Relaxed surfaces of PtGa2 (Fm-3m)

Miller indices refer to the conventional cell with roughly a = 5.9 Å. A slab's termination, or an adsorbate's site, needn't be the most stable one. Unless it was free, the lattice is the bulk crystal's, which may come from another functional.

A (110) slab (8 Ga and 4 Pt atoms), relaxed in RPBE:
12
Lattice="4.2834 0 0 0 6.0577 0 0 0 20.6452" pbc="T T F"
Ga 2.142 1.44 7.141
Ga 2.142 4.617 7.141
Pt 0 0 7.204
Pt 2.142 3.029 9.218
Ga 0 1.525 9.279
Ga 0 4.533 9.279
Pt 0 0 11.427
Ga 2.142 1.504 11.367
Ga 2.142 4.553 11.367
Pt 2.142 3.029 13.441
Ga 0 1.589 13.504
Ga 0 4.469 13.504

A (110) slab with CO added as an adsorbate (1 C, 16 Ga, 1 O and 8 Pt atoms), relaxed in RPBE with the first 12 atoms held:
26
Lattice="4.2834 6.0577 0 -4.2834 6.0577 0 0 0 20.6452" pbc="T T F"
Ga -2.142 4.617 5.891
Ga 2.142 4.617 5.891
Ga -2.142 7.498 5.891
Ga 2.142 7.498 5.891
Pt 0 0 5.954
Pt 0 6.058 5.954
Ga 0 1.525 8.029
Pt -2.142 3.029 7.968
Pt 2.142 3.029 7.968
Ga 0 4.533 8.029
Ga 0 7.582 8.029
Ga 0 10.591 8.029
Ga -2.141 4.55 10.109
Ga 2.141 7.565 10.109
Pt 0 -0.001 10.159
Ga 2.141 4.464 10.223
Pt 0.001 6.057 10.157
Ga -2.139 7.648 10.222
Ga -0.02 1.558 12.241
Pt -2.14 3.03 12.189
Ga 0.02 10.557 12.242
Ga -0.021 4.508 12.252
Ga 0.025 7.607 12.251
Pt -2.141 9.085 12.578
C -2.144 9.076 14.496
O -2.146 9.071 15.655

A (110) slab (16 Ga and 8 Pt atoms), relaxed in RPBE with the first 12 atoms held:
24
Lattice="4.2834 6.0577 0 -4.2834 6.0577 0 0 0 20.6452" pbc="T T F"
Ga -2.142 4.617 5.891
Ga 2.142 4.617 5.891
Ga -2.142 7.498 5.891
Ga 2.142 7.498 5.891
Pt 0 0 5.954
Pt 0 6.058 5.954
Ga 0 1.525 8.029
Pt -2.142 3.029 7.968
Pt 2.142 3.029 7.968
Ga 0 4.533 8.029
Ga 0 7.582 8.029
Ga 0 10.591 8.029
Ga -2.141 4.541 10.126
Ga 2.141 4.538 10.131
Ga -2.141 7.577 10.13
Ga 2.141 7.574 10.126
Pt 0 0 10.16
Pt 0 6.057 10.159
Pt -2.141 3.029 12.211
Pt -2.141 9.086 12.226
Ga 0.007 1.564 12.267
Ga 0.007 4.497 12.273
Ga -0.006 7.618 12.273
Ga -0.006 10.55 12.267
